Relaxed surfaces of V5GaC2 (P63/mmc)

Miller indices refer to the conventional cell with roughly a = 2.9 Å, c = 25.7 Å. A slab's termination, or an adsorbate's site, needn't be the most stable one. Unless it was free, the lattice is the bulk crystal's, which may come from another functional.

A (0001) slab (4 C, 2 Ga and 10 V atoms), relaxed in r2SCAN+rVV10 with the first 10 atoms held:
16
Lattice="2.8557 0 0 -1.4278 2.4731 0 0 0 38.6708" pbc="T T F"
V 1.428 0.824 11.659
V 0 0 13.831
V 0 1.649 16.004
C 1.428 0.824 17.148
V 0 0 18.288
Ga 0 1.649 20.383
V 0 0 22.477
C 1.428 0.824 23.617
V 0 1.649 24.762
V 0 0 26.934
Ga 1.428 0.824 7.269
V 0 0 9.372
C 0 1.649 10.517
V 1.428 0.824 29.12
C 0 1.649 30.288
V 0 0 31.373

A (10-11) slab (20 C, 10 Ga and 50 V atoms), relaxed in r2SCAN+rVV10 with the first 45 atoms held:
80
Lattice="2.8557 0 0 1.4278 26.3218 0 0 0 29.7432" pbc="T T F"
V 1.428 3.74 11.597
C 1.428 22.245 11.687
V 2.856 14.588 11.793
V 1.428 7.911 11.991
V 2.856 1.388 12.203
Ga 2.856 18.947 12.204
V 1.428 12.348 12.409
Ga 2.856 5.748 12.615
V 2.856 23.307 12.616
V 1.428 16.785 12.828
V 2.856 10.107 13.026
C 1.428 2.45 13.131
V 1.428 20.955 13.222
C 2.856 15.572 13.542
V 1.428 25.392 13.641
C 1.428 8.89 13.739
V 2.856 3.508 14.059
C 2.856 22.013 14.15
V 1.428 14.356 14.255
V 2.856 7.678 14.453
V 1.428 1.156 14.665
Ga 1.428 18.715 14.666
V 2.856 12.115 14.872
Ga 1.428 5.515 15.077
V 1.428 23.075 15.078
V 2.856 16.552 15.29
V 1.428 9.875 15.488
C 2.856 2.218 15.594
V 2.856 20.723 15.684
C 1.428 15.34 16.004
V 2.856 25.16 16.103
C 2.856 8.658 16.201
V 1.428 3.275 16.521
C 1.428 21.78 16.612
V 2.856 14.123 16.717
V 1.428 7.446 16.915
V 2.856 0.924 17.127
Ga 2.856 18.483 17.129
V 1.428 11.883 17.334
Ga 2.856 5.283 17.539
V 2.856 22.842 17.54
V 1.428 16.32 17.752
V 2.856 9.643 17.95
C 1.428 1.986 18.056
V 1.428 20.491 18.146
Ga 2.856 19.371 7.326
V 1.428 17.219 8.039
C 2.856 15.921 8.448
V 1.428 21.355 8.414
C 2.856 22.532 9.062
V 1.428 14.87 9.339
V 1.428 25.958 9.568
Ga 1.428 19.161 9.788
V 1.428 1.647 9.912
V 1.428 23.474 10.109
V 2.856 16.998 10.328
V 2.856 12.561 10.456
C 2.856 2.84 10.573
V 1.428 10.243 10.659
V 2.856 21.191 10.734
C 2.856 8.999 11.148
C 1.428 15.801 11.073
V 2.856 25.586 11.474
V 1.428 24.998 18.381
C 2.856 15.231 18.596
C 1.428 8.427 18.671
V 2.856 3.031 19.012
V 1.428 13.986 19.084
C 2.856 21.469 19.158
V 2.856 11.667 19.288
V 2.856 7.228 19.416
V 1.428 0.757 19.619
V 1.428 22.781 19.624
Ga 1.428 5.062 19.954
V 1.428 9.352 20.407
C 2.856 1.655 20.673
V 1.428 2.85 21.316
C 2.856 8.301 21.299
V 1.428 7.002 21.703
Ga 2.856 4.84 22.405

A (10-10) slab (20 C, 10 Ga and 50 V atoms), relaxed in r2SCAN+rVV10 with the first 48 atoms held:
80
Lattice="2.8557 0 0 0 26.2053 0 0 0 31.0472" pbc="T T F"
C 0 3.317 12.226
C 0 9.786 12.226
V 0 15.275 12.226
Ga 0 19.654 12.226
V 0 24.033 12.226
V 1.428 0 13.051
V 1.428 4.457 13.051
V 1.428 8.646 13.051
V 1.428 13.103 13.051
V 1.428 17.559 13.051
V 1.428 21.749 13.051
V 0 2.172 13.875
Ga 0 6.551 13.875
V 0 10.93 13.875
C 0 16.42 13.875
C 0 22.888 13.875
C 1.428 3.317 14.699
C 1.428 9.786 14.699
V 1.428 15.275 14.699
Ga 1.428 19.654 14.699
V 1.428 24.033 14.699
V 0 0 15.524
V 0 4.457 15.524
V 0 8.646 15.524
V 0 13.103 15.524
V 0 17.559 15.524
V 0 21.749 15.524
V 1.428 2.172 16.348
Ga 1.428 6.551 16.348
V 1.428 10.93 16.348
C 1.428 16.42 16.348
C 1.428 22.888 16.348
C 0 3.317 17.172
C 0 9.786 17.172
V 0 15.275 17.172
Ga 0 19.654 17.172
V 0 24.033 17.172
V 1.428 0 17.997
V 1.428 4.457 17.997
V 1.428 8.646 17.997
V 1.428 13.103 17.997
V 1.428 17.559 17.997
V 1.428 21.749 17.997
V 0 2.172 18.821
Ga 0 6.551 18.821
V 0 10.93 18.821
C 0 16.42 18.821
C 0 22.888 18.821
Ga 0 19.654 7.342
V 1.428 17.558 8.236
V 1.428 21.75 8.236
C 0 16.304 8.764
C 0 23.004 8.764
V 1.428 15.339 9.749
V 1.428 23.969 9.749
Ga 1.428 19.654 9.791
V 0 17.548 10.537
V 0 21.76 10.537
V 0 13.169 11.064
V 0 26.139 11.064
C 1.428 16.423 11.393
C 1.428 22.885 11.393
V 1.428 2.195 11.518
V 1.428 10.908 11.518
V 1.428 15.297 19.529
V 1.428 24.011 19.529
C 1.428 3.32 19.655
C 1.428 9.783 19.655
V 0 0.066 19.984
V 0 13.037 19.984
V 0 4.445 20.511
V 0 8.658 20.511
V 1.428 2.236 21.298
Ga 1.428 6.551 21.256
V 1.428 10.867 21.298
C 0 3.201 22.284
C 0 9.902 22.284
V 1.428 4.455 22.811
V 1.428 8.647 22.811
Ga 0 6.551 23.706

A (10-12) slab (20 C, 10 Ga and 50 V atoms), relaxed in r2SCAN+rVV10 with the first 36 atoms held:
80
Lattice="2.8557 0 0 0 26.668 0 0 0 28.331" pbc="T T F"
C 1.428 1.578 11.54
V 1.428 11.499 11.735
V 0 24.833 11.735
C 1.428 21.421 11.93
V 0 9.212 12.142
Ga 0 18.09 12.14
V 0 2.545 12.562
V 1.428 15.879 12.562
C 1.428 7.934 12.74
V 1.428 0.147 12.948
V 0 22.393 12.953
C 0 14.606 13.161
V 0 6.661 13.339
V 1.428 19.995 13.339
Ga 1.428 4.45 13.76
V 1.428 13.328 13.758
C 0 1.119 13.971
V 0 11.041 14.165
V 1.428 24.375 14.165
C 0 20.962 14.36
V 1.428 8.753 14.573
Ga 1.428 17.631 14.571
V 1.428 2.086 14.992
V 0 15.42 14.992
C 0 7.475 15.17
V 1.428 21.934 15.383
V 0 26.356 15.378
C 1.428 14.147 15.591
V 1.428 6.202 15.769
V 0 19.536 15.769
Ga 0 3.991 16.191
V 0 12.869 16.189
C 1.428 0.66 16.401
V 1.428 10.582 16.596
V 0 23.916 16.596
C 1.428 20.504 16.791
Ga 0 18.977 7.315
V 1.428 16.77 7.827
C 0 15.441 8.117
V 1.428 0.569 8.478
V 1.428 20.852 8.577
V 1.428 14.313 8.91
C 0 1.875 8.981
C 0 21.952 9.34
V 1.428 25.16 9.481
Ga 1.428 18.542 9.749
V 1.428 9.585 9.8
V 0 11.92 9.817
V 1.428 2.804 10.007
V 0 16.34 10.089
C 0 8.305 10.173
V 1.428 22.812 10.464
V 0 0.523 10.619
C 1.428 15.083 10.722
V 1.428 7.137 10.909
V 0 20.463 10.889
Ga 0 4.879 11.116
V 0 13.819 11.333
V 0 8.263 16.998
Ga 0 17.203 17.215
V 0 1.618 17.442
V 1.428 14.944 17.422
C 1.428 6.999 17.609
V 0 21.558 17.712
V 1.428 25.937 17.867
V 0 5.741 18.242
C 0 13.776 18.158
V 1.428 19.277 18.324
V 0 10.161 18.514
V 1.428 12.496 18.531
Ga 1.428 3.539 18.581
V 1.428 23.589 18.85
C 0 0.129 18.991
V 1.428 7.768 19.421
C 0 20.206 19.35
V 1.428 1.229 19.754
V 1.428 21.513 19.853
C 0 6.64 20.214
V 1.428 5.311 20.503
Ga 0 3.104 21.016
